Relaxed surfaces of CdTe5Sn4 (P3m1)

Miller indices refer to the conventional cell with roughly a = 4.5 Å, c = 18.6 Å. A slab's termination, or an adsorbate's site, needn't be the most stable one. Unless it was free, the lattice is the bulk crystal's, which may come from another functional.

A (01-14) slab (4 Cd, 16 Sn and 20 Te atoms), relaxed in r2SCAN+rVV10 with the first 14 atoms held:
40
Lattice="4.4853 0 0 0 24.4536 0 0 0 26.2496" pbc="T T F"
Te 2.243 4.224 10.944
Sn 0 6.291 10.919
Sn 0 1.763 11.292
Te 2.243 24.195 11.278
Te 0 20.308 12.8
Cd 2.243 22.029 13.061
Te 0 15.735 13.209
Sn 2.243 17.797 13.189
Te 0 11.21 13.579
Sn 2.243 13.278 13.554
Te 0 6.692 13.943
Sn 2.243 8.759 13.919
Te 0 2.209 14.278
Sn 2.243 4.231 14.291
Te 0 11.004 7.315
Sn 2.243 12.944 7.397
Sn 2.243 8.208 7.694
Te 0 6.296 7.814
Sn 2.243 3.601 8.001
Te 0 1.694 8.101
Te 0 21.587 8.265
Sn 2.243 23.512 8.391
Te 2.243 17.681 9.951
Cd 0 19.454 9.971
Sn 0 15.422 10.182
Sn 0 10.855 10.342
Te 2.243 13.285 10.354
Te 2.243 8.814 10.605
Sn 0 20.248 15.844
Te 2.243 22.771 15.775
Cd 0 0.018 16.129
Te 2.243 18.232 16.192
Sn 0 15.791 16.251
Te 2.243 13.793 16.519
Sn 0 11.263 16.56
Te 2.243 9.29 16.899
Sn 0 6.816 16.958
Te 2.243 4.864 17.282
Cd 2.243 2.251 18.214
Te 0 0.82 18.84

A (11-20) slab (5 Cd, 20 Sn and 25 Te atoms), relaxed in r2SCAN+rVV10:
50
Lattice="7.7687 0 0 0 18.8831 0 0 0 23.3505" pbc="T T F"
Te 3.692 3.041 7.004
Te 1.598 17.673 7.143
Te 4.045 13.952 7.224
Sn 6.241 4.38 7.342
Te 1.293 6.542 7.275
Te 6.564 10.252 7.268
Sn 6.358 15.597 7.339
Sn 3.668 8.101 7.358
Sn 1.138 11.809 7.354
Cd 3.663 0.474 7.885
Sn 2.722 15.699 9.204
Cd 0.319 0.003 9.312
Sn 2.422 4.533 9.327
Te 5.174 6.449 9.348
Sn 7.71 8.269 9.327
Sn 5.204 12.001 9.349
Te 0.124 13.939 9.343
Te 7.655 2.822 9.405
Te 2.651 10.173 9.402
Te 5.442 17.706 9.372
Te 3.795 2.706 11.675
Sn 6.271 4.223 11.675
Te 1.308 6.522 11.675
Sn 3.713 8.031 11.675
Te 6.584 10.265 11.675
Sn 1.199 11.805 11.675
Te 4.06 13.933 11.675
Sn 6.456 15.457 11.675
Te 1.434 17.759 11.675
Cd 4.028 18.82 11.675
Te 7.655 2.822 13.946
Te 2.651 10.173 13.949
Cd 0.319 0.003 14.038
Sn 2.422 4.533 14.023
Te 5.174 6.449 14.002
Sn 7.71 8.269 14.024
Sn 5.204 12.001 14.002
Te 0.124 13.939 14.008
Te 5.442 17.706 13.979
Sn 2.722 15.699 14.147
Cd 3.663 0.474 15.465
Sn 6.241 4.38 16.009
Sn 3.668 8.101 15.993
Sn 1.138 11.809 15.997
Sn 6.358 15.597 16.012
Te 1.293 6.542 16.075
Te 6.564 10.252 16.083
Te 4.045 13.952 16.127
Te 1.598 17.673 16.207
Te 3.692 3.041 16.346

A (01-14) slab (4 Cd, 16 Sn and 20 Te atoms), relaxed in r2SCAN+rVV10 with the first 14 atoms held:
40
Lattice="4.4853 0 0 0 24.4536 0 0 0 26.0433" pbc="T T F"
Te 0 0.79 11.711
Cd 2.243 2.511 11.972
Te 0 20.671 12.12
Sn 2.243 22.733 12.1
Te 0 16.146 12.49
Sn 2.243 18.214 12.465
Sn 2.243 13.695 12.83
Te 0 11.628 12.854
Te 0 7.145 13.189
Sn 2.243 9.167 13.202
Te 2.243 3.258 14.711
Cd 0 4.979 14.971
Sn 0 0.748 15.099
Te 2.243 23.139 15.12
Te 0 2.232 7.279
Sn 2.243 4.102 7.494
Te 2.243 22.716 8.945
Cd 0 24.422 8.947
Sn 0 20.176 9.206
Te 2.243 18.162 9.426
Sn 0 15.651 9.581
Te 2.243 13.621 9.695
Sn 0 11.213 9.874
Te 2.243 9.193 10.048
Sn 0 6.819 10.255
Te 2.243 4.755 10.388
Sn 0 20.627 15.593
Te 2.243 18.608 15.726
Sn 0 11.837 15.919
Sn 0 16.122 15.929
Te 2.243 14.125 15.965
Te 2.243 9.855 16.225
Cd 2.243 7.27 17.032
Te 0 5.811 17.71
Sn 2.243 3.135 17.764
Te 0 1.229 18.083
Sn 2.243 23.074 18.143
Te 0 21.154 18.513
Sn 2.243 18.38 18.718
Te 0 16.445 18.849

A (01-13) slab (4 Cd, 16 Sn and 20 Te atoms), relaxed in r2SCAN+rVV10 with the first 20 atoms held:
40
Lattice="4.4853 0 0 -2.2426 22.1893 0 0 0 25.7698" pbc="T T F"
Te 2.243 4.475 10.496
Sn 0 6.476 10.782
Te 2.243 8.961 10.77
Sn 0 11.013 11.025
Te 2.243 13.487 11.02
Sn 0 15.54 11.275
Te 2.243 18.02 11.265
Te 0 0.418 11.478
Sn 0 20.067 11.524
Cd 2.243 2.088 11.969
Te 0 6.515 13.801
Sn 2.243 8.516 14.087
Te 0 11.001 14.076
Sn 2.243 13.053 14.331
Te 0 15.527 14.326
Sn 2.243 17.58 14.58
Te 0 20.06 14.571
Te 2.243 2.458 14.783
Sn 2.243 22.107 14.829
Cd 0 4.128 15.274
Te -0.001 2.269 7.13
Sn 2.241 4.132 7.52
Te -0.001 6.812 7.682
Sn 2.24 8.732 7.778
Te 0.001 11.373 8.015
Sn 2.242 13.332 8.046
Te 0.001 15.89 8.268
Sn 2.245 17.883 8.287
Te -0.001 20.412 8.493
Cd 2.242 22.134 8.596
Sn 0.007 10.822 17.07
Te 2.252 8.836 17.178
Sn -0.003 15.203 17.299
Te 2.245 13.21 17.397
Sn -0.001 19.661 17.543
Cd 2.227 6.136 17.553
Te 2.245 17.678 17.632
Sn 2.246 1.958 17.794
Te 0 0.014 17.869
Te -0.016 4.615 18.111

A (01-12) slab (6 Cd, 24 Sn and 30 Te atoms), relaxed in r2SCAN+rVV10 with the first 22 atoms held:
60
Lattice="8.9705 0 0 0 20.4187 0 0 0 25.1566" pbc="T T F"
Sn 2.243 9.012 10.782
Sn 6.728 9.012 10.782
Te 0 11.454 11.178
Te 4.485 11.454 11.178
Sn 2.243 13.439 11.761
Sn 6.728 13.439 11.761
Te 0 15.888 12.154
Te 4.485 15.888 12.154
Sn 2.243 17.866 12.74
Sn 6.728 17.866 12.74
Te 2.243 4.124 12.793
Te 6.728 4.124 12.793
Te 0 20.38 13.106
Te 4.485 20.38 13.106
Sn 0 6.052 13.4
Sn 4.485 6.052 13.4
Te 2.243 8.506 13.79
Te 6.728 8.506 13.79
Cd 2.243 1.53 13.861
Cd 6.728 1.53 13.861
Sn 0 10.49 14.374
Sn 4.485 10.49 14.374
Sn 0.01 7.948 7.516
Te 2.225 9.866 7.741
Te 6.741 9.852 7.745
Sn 8.964 11.809 8.215
Sn 4.504 11.995 8.319
Te 6.706 14.295 8.704
Te 2.263 14.287 8.76
Sn 4.496 16.238 9.126
Sn 8.963 16.252 9.136
Te 0.001 2.52 9.178
Te 4.48 2.477 9.18
Te 2.225 18.656 9.678
Te 6.74 18.669 9.691
Sn 2.267 4.301 9.81
Sn 6.7 4.296 9.81
Cd 0.005 20.34 10.096
Cd 4.476 20.296 10.107
Te 8.965 7.046 10.297
Te 4.489 7.063 10.425
Te 2.243 13.012 14.817
Te 6.726 12.999 14.805
Sn 4.557 15.009 15.088
Sn 8.893 15.008 15.091
Te 2.24 17.404 15.818
Te 6.73 17.41 15.838
Sn 0.021 19.369 15.987
Sn 4.462 19.365 15.989
Te 0.074 5.826 16.393
Cd 8.936 3.116 16.504
Cd 4.529 3.177 16.51
Te 4.438 5.883 16.599
Te 6.717 1.504 16.738
Te 2.261 1.572 16.723
Sn 6.734 7.664 16.712
Sn 2.262 8.161 16.826
Te 0.028 10.234 17.346
Te 4.485 10.216 17.319
Sn 2.246 12.045 17.676
